Relaxed structures: amorphous Ti49La25Zr14Nb12 oxide

A learned potential made each cell by melting and quenching, and DFT then relaxed it at 0 K.

A cell of the glass, with its volume free (La8Nb4O66Ti17Zr5), relaxed in r2SCAN+rVV10:
100
Lattice="10.8692 0 0 0 10.8692 0 0 0 10.8692" pbc="T T T"
La 8.778 5.237 0.093
O 10.643 6.765 0.225
Ti 3.064 8.628 0.432
La 10.041 9.64 0.543
O 2.532 6.805 0.572
O 7.722 3.049 0.712
O 6.032 0.027 0.786
Ti 9.312 2.137 0.917
O 1.242 8.851 1.308
La 3.817 0.892 1.811
Nb 0.813 7.028 1.83
La 6.387 8.284 1.841
O 5.26 3.263 1.882
O 1.086 5.065 1.893
O 3.85 9.163 1.941
O 7.983 6.312 1.963
O 10.016 0.749 2.051
O 9.92 3.378 2.147
O 2.216 2.696 2.273
La 3.526 5.078 2.378
O 8.449 9.59 2.524
Ti 0.83 3.537 2.945
O 4.844 6.878 2.954
O 10.281 7.24 3.116
O 2.196 6.984 3.219
O 2.147 10.828 3.214
Nb 8.972 0.1 3.613
O 8.098 1.909 3.565
Ti 8.567 6.159 3.613
Zr 6.149 3.008 3.713
O 7.63 4.458 3.802
O 5.532 9.344 3.826
O 5.36 1.141 3.873
Zr 3.712 8.242 3.962
O 10.038 4.978 4.142
Ti 9.167 3.366 4.333
O 7.453 7.479 4.319
O 4.602 4.215 4.37
O 1.772 4.361 4.445
O 0.003 2.518 4.51
Ti 1.605 10.642 4.805
O 10.463 10.636 4.769
O 1.596 8.82 5.041
Ti 5.802 10.615 5.049
O 7.668 10.689 5.036
La 0.81 6.504 5.165
O 3.672 10.081 5.516
O 2.365 1.437 5.631
O 3.392 7.145 5.608
O 6.227 3.165 5.869
Zr 1.344 3.161 6.067
O 8.724 3.315 6.147
O 8.657 6.082 6.089
Ti 7.143 7.322 6.088
Ti 4.864 4.477 6.18
O 5.883 5.954 6.267
O 5.939 8.903 6.405
O 5.33 0.937 6.681
Ti 3.588 0.622 6.871
O 3.1 3.997 6.861
O 0.157 4.716 6.925
Zr 2.673 8.487 7.002
O 8.466 8.477 6.997
La 9.811 10.565 7.132
Ti 9.228 4.826 7.222
O 1.153 7.291 7.341
O 1.584 10.321 7.282
O 0.087 2.02 7.518
O 8.049 1.091 7.603
Nb 7.046 2.594 7.564
O 5.265 3.664 8.133
O 4.177 7.492 8.15
Ti 5.502 8.9 8.132
O 3.965 10.023 8.161
O 2.81 1.574 8.386
O 8.026 3.944 8.491
O 6.62 7.233 8.451
O 9.377 6.209 8.748
Ti 3.474 3.408 8.859
Nb 8.507 7.925 8.899
O 9.863 9.215 9.073
O 6.907 9.71 9.052
Ti 0.584 2.249 9.209
O 1.618 3.769 9.218
Ti 2.204 10.508 9.235
La 1.363 6.207 9.338
O 6.398 1.87 9.424
O 3.698 5.271 9.507
Ti 5.087 6.467 9.516
O 2.025 8.7 9.47
O 0.693 0.518 9.908
Ti 6.964 0.29 10.197
O 10.164 2.953 10.35
O 3.98 2.732 10.49
O 6.278 5.327 10.539
O 4.857 7.872 10.644
O 8.676 0.58 10.7
O 8.14 7.986 10.744
O 3.213 10.555 10.746
Zr 5.88 3.379 10.771

A cell of the glass, with its volume free (La8Nb4O64Ti16Zr5), relaxed in r2SCAN+rVV10:
97
Lattice="10.6981 0 0 0 10.6981 0 0 0 10.6981" pbc="T T T"
O 9.573 6.756 0.14
La 1.727 8.89 0.119
O 9.27 1.121 0.291
Zr 6.819 1.259 0.533
Nb 3.155 1.236 0.612
O 3.834 5.225 0.685
La 6.441 5.166 0.736
O 5.647 10.006 0.721
O 7.504 3.049 0.838
O 0.779 4.841 1.208
O 4.952 1.936 1.327
O 8.541 8.698 1.41
Nb 9.547 10.419 1.457
La 9.868 3.017 1.591
Nb 2.393 5.675 1.731
O 2.955 10.351 1.692
O 2.583 2.49 1.876
O 8.801 5.008 2.147
Ti 9.09 6.775 2.1
O 7.765 0.425 2.206
O 2.125 7.476 2.168
O 0.401 9.412 2.182
O 4.78 7.916 2.639
O 10.16 1.021 2.811
Ti 4.221 3.189 2.759
O 5.718 4.221 2.78
O 7.416 6.86 2.822
La 6.657 9.1 2.965
O 3.019 4.785 3.235
Zr 3.276 8.837 3.278
O 10.257 7.114 3.495
O 9.047 9.642 3.929
Ti 10.62 8.831 3.953
O 8.674 2.784 4.083
Ti 8.685 0.911 4.186
O 4.288 10.37 4.311
O 4.037 2.578 4.395
La 7.347 4.956 4.365
O 6.882 0.388 4.616
O 1.082 3.119 4.665
O 1.655 9.436 4.684
O 3.217 7.37 4.958
La 2.267 1.147 5.133
O 9.729 4.913 5.197
Ti 10.182 3.1 5.365
O 5.294 5.812 5.401
O 9.944 1.091 5.537
O 5.974 8.693 5.619
La 3.064 4.703 5.679
O 8.141 7.146 5.733
Ti 5.497 10.572 5.697
O 10.604 8.43 5.992
Ti 4.738 7.295 6.24
Ti 1.864 8.067 6.219
O 1.284 6.321 6.316
Zr 9.945 6.449 6.436
O 3.94 0.607 6.83
O 3.551 8.875 6.777
O 6.136 1.333 6.856
O 7.837 4.165 6.86
O 7.977 10.053 6.889
O 2.821 2.813 7.034
Ti 7.429 8.265 6.954
O 10.599 3.099 7.232
O 5.192 3.795 7.19
O 3.646 6.346 7.535
O 6.257 6.895 7.602
O 1.497 0.679 7.673
Ti 4.6 2.196 7.825
La 10.136 10.23 7.809
Ti 6.347 5.037 7.932
Ti 2.914 10.134 8.008
O 1.498 8.824 8.094
Ti 7.001 0.411 8.247
O 9.915 5.493 8.194
O 5.795 9.575 8.174
O 8.571 1.657 8.338
Nb 8.929 3.493 8.315
O 8.859 8.003 8.251
Zr 1.585 2.623 8.728
O 2.026 4.6 9.033
O 5.975 1.564 9.316
O 7.606 4.54 9.291
O 3.545 2.236 9.431
O 5.181 5.135 9.378
Ti 3.544 6.031 9.376
O 3.439 10.256 9.72
O 10.336 3.486 9.797
O 7.653 10.083 9.798
Zr 0.299 5.464 9.902
O 4.164 7.695 9.932
Ti 5.58 8.937 9.985
Ti 8.585 8.31 10.123
O 10.185 9.472 10.296
O 1.869 6.656 10.359
O 6.858 7.594 10.375
O 1.44 1.362 10.458

A cell of the glass, with its volume free (La10Nb4O67Ti17Zr4), relaxed in r2SCAN+rVV10:
102
Lattice="11.1251 0 0 0 11.1251 0 0 0 11.1251" pbc="T T T"
O 9.743 3.935 0.128
O 2.522 6.832 0.062
O 1.223 4.323 0.185
O 3.796 4.423 0.248
O 0.685 9.922 0.367
La 9.093 6.35 0.615
Ti 6.306 8.601 0.552
O 7.035 1.617 0.673
Nb 0.004 2.744 0.776
O 6.318 5.591 0.874
Zr 5.255 0.376 1.111
O 9.836 1.223 1.103
Ti 0.829 8.186 1.061
Zr 6.144 3.559 1.199
Ti 2.328 5.236 1.272
O 1.76 2.104 1.421
Ti 10.168 10.387 1.371
O 4.548 2.332 1.451
O 5.31 9.598 1.785
O 4.071 6.359 1.911
O 10.358 8.393 1.852
O 7.042 7.644 2.083
Ti 8.079 1.203 2.328
O 7.96 3.345 2.273
O 1.395 6.644 2.298
O 2.266 9.089 2.332
O 10.823 3.578 2.538
O 8.628 10.458 2.451
O 3.559 0.362 2.694
Ti 5.788 6.302 2.734
O 6.469 0.665 2.929
O 2.426 4.341 2.897
O 0.155 10.733 2.915
Zr 3.146 2.431 2.989
Ti 3.097 7.62 3.05
O 5.561 4.357 3.108
Ti 1.96 10.761 3.295
O 9.424 5.638 3.45
Ti 9.312 3.567 3.558
O 4.854 7.714 3.736
La 6.676 9.531 3.744
O 9.022 1.721 3.885
O 1.663 1.497 4.116
La 0.828 5.498 4.394
O 6.602 6.143 4.548
O 2.454 7.251 4.646
O 8.605 8.103 4.735
O 3.891 2.964 4.878
Ti 6.181 3.898 4.912
La 10.226 9.888 4.985
O 1.863 10.101 4.97
O 10.76 3.408 5.107
O 8.098 4.117 5.087
Nb 8.529 6.286 5.053
O 6.372 2.239 5.23
Ti 0.661 2.026 5.58
O 5.704 9.232 5.768
O 8.077 10.573 5.783
O 10.228 6.003 5.985
La 4.576 7.057 6.142
O 10.672 0.791 6.201
O 2.582 5.177 6.174
La 8.433 1.841 6.312
Nb 3.391 3.62 6.548
O 5.292 4.571 6.517
Ti 1.931 9.69 6.8
O 1.857 2.551 6.873
O 8.01 6.259 7.047
O 0.171 9.344 7.006
Ti 6.989 9.607 6.974
O 3.334 8.631 7.157
Ti 9.774 5.347 7.81
O 7.12 2.979 7.917
O 9.672 3.604 7.877
O 6 8.073 7.963
O 2.271 10.985 8.011
O 8.369 8.887 8.228
O 6.412 10.758 8.208
O 4.096 3.194 8.373
O 0.347 5.865 8.381
Ti 5.808 3.972 8.488
Ti 7.43 7.077 8.681
O 8.902 0.495 8.847
O 3.274 6.142 8.906
La 4.309 9.801 9.014
O 5.992 5.788 9.059
O 1.641 8.619 9.136
La 0.127 10.702 9.216
O 8.826 5.853 9.376
Nb 1.548 6.837 9.437
Ti 8.015 10.168 9.567
La 8.492 2.621 9.847
O 0.456 1.823 10.209
O 6.177 3.496 10.249
La 2.858 2.387 10.345
O 7.604 7.848 10.487
O 4.001 0.393 10.635
Zr 4.528 6.115 10.57
O 4.859 8.109 10.711
O 9.36 10.001 10.79
O 6.55 10.276 10.827
O 0.059 7.097 10.862

A cell of the glass, with its volume free (La8Nb4O66Ti17Zr5), relaxed in r2SCAN+rVV10:
100
Lattice="10.9153 0 0 0 10.9153 0 0 0 10.9153" pbc="T T T"
O 1.658 9.516 0.137
O 8.817 2.937 0.151
La 0.191 3.92 0.168
O 6.407 6.106 0.211
O 5.527 9.037 0.185
O 8.91 5.473 0.367
O 8.058 8.378 0.517
O 1.47 5.719 0.656
Ti 1.412 7.473 0.699
O 6.964 0.699 0.772
O 1.333 1.407 0.82
La 4.78 1.886 0.795
O 3.34 7.659 0.772
O 3.042 3.58 0.973
Ti 6.43 7.729 1.024
O 6.841 3.468 1.543
Nb 8.145 1.856 1.557
O 9.756 0.855 1.742
La 10 9.441 1.941
O 4.577 5.444 1.992
O 0.74 7.916 2.338
Ti 0.59 1.536 2.455
O 10.878 3.277 2.498
Nb 3.445 4.243 2.721
O 5.974 7.986 2.832
O 4.129 10.913 2.918
O 4.58 2.662 3.059
O 0.694 10.862 3.366
O 7.827 2.059 3.463
O 1.957 5.061 3.526
O 8.392 9.122 3.536
Ti 4.672 9.212 3.477
O 2.068 2.291 3.642
La 6.54 4.282 3.808
Ti 3.57 1.213 4.191
O 10.576 5.527 4.15
O 7.773 6.442 4.319
O 3.401 8.389 4.345
La 1.359 7.236 4.415
O 4.46 4.848 4.508
Ti 7.248 8.308 4.522
Zr 0.662 3.792 4.571
O 10.51 1.813 4.667
O 8.682 3.949 4.928
O 5.752 9.547 4.875
Ti 8.757 2.076 5.153
O 0.209 9.27 5.154
O 2.548 0.052 5.315
Ti 0.701 0.201 5.308
Ti 9.177 5.757 5.297
O 4.816 1.475 5.479
O 7.651 0.724 5.71
O 2.329 3.853 5.887
O 10.484 6.984 6.221
O 8.177 8.468 6.16
O 5.559 7.021 6.33
Zr 4.067 5.019 6.418
Ti 6.068 0.678 6.54
O 6.171 4.357 6.572
O 2.65 6.586 6.562
O 10.91 4.47 6.669
Nb 9.943 8.863 6.688
O 10.041 10.8 6.676
La 3.801 8.835 6.83
O 0.936 1.483 6.859
O 8.427 5.581 7.013
O 9.051 2.522 7.055
Ti 6.614 6.238 7.533
O 0.936 8.544 7.528
O 5.688 10.11 7.531
Zr 1.857 3.028 7.74
O 4.026 3.319 7.688
Ti 9.436 4.151 7.883
Zr 1.029 6.358 7.871
O 6.285 1.734 8.009
Ti 10.071 1.185 8.165
Ti 5.799 3.471 8.267
O 5.15 5.505 8.428
O 9.656 8.792 8.636
O 2.015 4.842 8.77
O 7.371 7.427 8.804
O 2.58 9.957 8.845
O 10.711 2.928 8.884
O 8.686 0.585 9.026
O 7.722 4.266 8.987
O 10.264 5.709 8.983
O 4.38 8.031 8.988
Ti 0.672 9.111 9.317
O 0.331 0.093 9.352
O 2.514 2.038 9.416
La 7.108 9.923 9.375
O 1.771 7.439 9.546
Zr 8.992 7.015 9.989
Ti 2.017 0.541 10.179
O 5.574 3.569 10.185
Nb 3.61 9.024 10.322
La 3.876 5.477 10.462
O 3.838 0.03 10.751
O 10.59 8.074 10.814
Ti 7.426 4.367 10.866

A cell of the glass, with its volume free (La8Nb4O64Ti16Zr5), relaxed in r2SCAN+rVV10:
97
Lattice="10.7886 0 0 0 10.7886 0 0 0 10.7886" pbc="T T T"
Ti 5.678 4.699 0.116
O 5.57 10.392 0.104
O 8.274 9.74 0.15
Ti 1.899 7.345 0.263
O 6.989 3.461 0.417
O 6.443 7.773 0.5
Zr 9.489 0.746 0.653
Zr 5.548 1.666 0.674
O 0.594 1.858 0.781
O 2.818 5.828 0.801
O 8.306 5.986 0.988
Nb 8.945 4.283 1.086
Nb 6.605 9.319 1.29
La 1.916 10.755 1.304
O 0.728 7.919 1.447
O 10.693 4.624 1.64
O 7.229 0.876 1.675
O 5.316 5.386 1.83
O 4.049 1 1.856
O 9.18 2.373 1.917
O 10.383 10.411 2.221
O 2.942 3.583 2.304
O 5.714 2.807 2.715
Nb 3.269 5.569 2.697
O 8.028 9.214 2.699
O 5.571 9.053 2.958
Ti 7.589 2.035 3.106
O 7.941 3.928 3.141
O 3.466 7.367 3.126
Ti 3.676 2.22 3.192
Ti 6.164 4.647 3.34
O 2.429 9.667 3.41
O 2.016 1.49 3.468
La 0.365 3.228 3.53
O 1.669 5.429 3.611
Ti 9.458 9.997 3.715
O 7.213 6.225 3.832
La 1.002 7.673 3.949
O 9.042 1.079 4.124
Ti 4.033 9.053 4.069
O 4.498 5.046 4.2
O 9.438 8.028 4.244
Zr 7.122 8.21 4.314
O 6.719 1.488 4.729
O 4.381 0.033 4.864
O 9.836 4.8 4.914
O 4.156 2.616 5.033
O 10.779 9.864 5.096
O 6.578 4.227 5.281
O 8.024 9.752 5.34
Nb 8.183 5.285 5.375
O 5.332 8.221 5.358
La 1.963 0.31 5.536
O 2.893 8.532 5.614
O 1.069 2.55 5.77
Ti 8.209 0.92 5.946
Ti 5.207 1.301 5.906
Ti 4.541 4.362 6.071
O 7.905 7.181 6.121
O 0.39 7.271 6.188
O 2.85 4.605 6.411
Zr 9.587 8.605 6.409
O 8.806 2.411 6.604
Ti 4.098 7.792 6.821
O 5.144 6.161 6.983
O 6.663 0.781 7.057
Ti 1.419 3.52 7.242
O 5.167 3.066 7.29
O 8.093 5.117 7.349
O 3.804 0.819 7.361
O 9.266 10.514 7.374
O 1.288 10.361 7.795
O 0.535 4.975 7.858
Ti 6.847 6.407 7.891
Ti 0.824 6.824 7.914
O 2.548 7.57 8.016
O 4.702 9.073 7.975
O 10.148 7.934 8.318
O 0.439 2.205 8.451
Ti 10.551 0.53 8.6
La 7.738 3.081 8.573
O 2.729 3.3 8.631
Ti 4.115 2.11 8.721
O 7.482 7.844 8.693
Zr 2.979 9.936 8.777
La 6.916 10.163 8.871
O 6.323 5.303 9.3
O 5.873 1.654 9.419
O 8.834 1.18 9.545
O 3.263 0.831 9.884
O 0.736 6.54 9.945
O 9.488 3.952 10.136
O 0.076 10.47 10.201
La 1.185 3.779 10.484
O 2.688 8.945 10.525
O 4.469 3.405 10.644
La 9.361 7.695 10.597

A cell of the glass, with its volume free (La8Nb4O64Ti16Zr5), relaxed in r2SCAN+rVV10:
97
Lattice="10.6887 0 0 0 10.6887 0 0 0 10.6887" pbc="T T T"
O 0.906 4.613 0.001
Ti 5.114 10.646 0.006
O 2.899 6.811 0.121
O 3.679 9.399 0.157
Nb 8.051 10.111 0.401
Nb 7.137 6.472 0.813
O 10.027 9.879 0.754
O 8.694 5.174 0.906
O 4.214 1.336 1.117
O 7.725 8.359 1.213
La 7.569 2.919 1.296
Zr 1.845 5.716 1.43
O 10.685 6.694 1.433
O 6.225 10.435 1.492
O 3.216 4.108 1.627
O 5.375 7.257 1.599
Nb 2.746 2.317 1.695
O 6.07 4.889 1.674
O 8.523 0.76 1.784
O 1.508 9.841 2.223
O 0.911 1.978 2.312
Zr 10.294 0.127 2.593
Ti 9.608 5.553 2.617
Ti 4.775 5.67 2.769
O 3.097 6.539 2.82
O 7.865 6.399 2.909
O 9.122 3.782 3.005
O 0.731 4.784 3.018
O 6.354 2.343 3.166
O 4.286 9.966 3.205
O 3.426 2.009 3.446
La 6.511 8.727 3.377
Ti 5.237 0.991 3.51
O 9.203 9.452 3.642
Nb 2.563 9.428 3.805
Ti 0.072 3.058 3.95
O 9.86 1.475 4.135
O 5.592 6.438 4.244
O 3.988 4.436 4.304
O 9.754 6.351 4.422
O 1.024 8.215 4.441
O 6.555 0.102 4.503
La 1.823 5.989 4.836
O 2.126 0.107 4.911
Ti 7.857 6.024 4.862
O 1.633 3.207 5.025
O 3.507 8.21 4.981
La 7.809 2.209 5.142
O 6.815 4.448 5.161
Zr 9.833 8.414 5.161
O 4.843 1.59 5.302
Ti 3.397 2.795 5.282
O 7.679 7.757 5.313
O 9.798 3.721 5.437
Ti 5.113 5.139 5.712
O 10.6 10.277 6.098
O 3.5 6.203 6.494
O 4.348 3.738 6.712
O 8.515 5.763 6.74
Ti 1.609 0.052 6.83
O 0.667 5.744 6.828
Ti 3.887 8.055 6.78
O 5.498 8.842 6.814
Ti 9.891 4.677 7.034
O 2.861 1.46 7.061
La 5.447 0.443 7.184
O 9.315 8.502 7.176
O 8.059 0.582 7.331
O 5.95 5.789 7.292
O 2.581 9.318 7.328
O 6.578 2.635 7.545
Ti 9.543 10.227 7.743
O 9.468 2.798 7.877
La 7.269 7.673 8.016
O 1.572 3.357 8.196
O 0.557 0.161 8.475
Zr 5.734 4.25 8.547
La 2.232 5.7 8.613
O 3.971 7.494 8.654
Ti 7.979 2.113 8.793
Ti 3.005 2.317 8.87
O 9.977 4.886 8.965
O 4.333 0.968 9.183
O 8.686 9.662 9.331
O 3.933 3.842 9.356
O 0.53 7.305 9.506
Zr 0.132 3.02 9.593
O 7.218 3.628 9.714
O 5.942 9.073 9.865
O 6.946 0.852 10.031
O 5.933 6.225 9.99
O 8.392 6.942 9.957
O 9.252 2.016 10.282
Ti 10.021 6.191 10.279
O 1.93 1.975 10.39
Ti 4.525 7.753 10.37
La 1.317 9.317 10.404
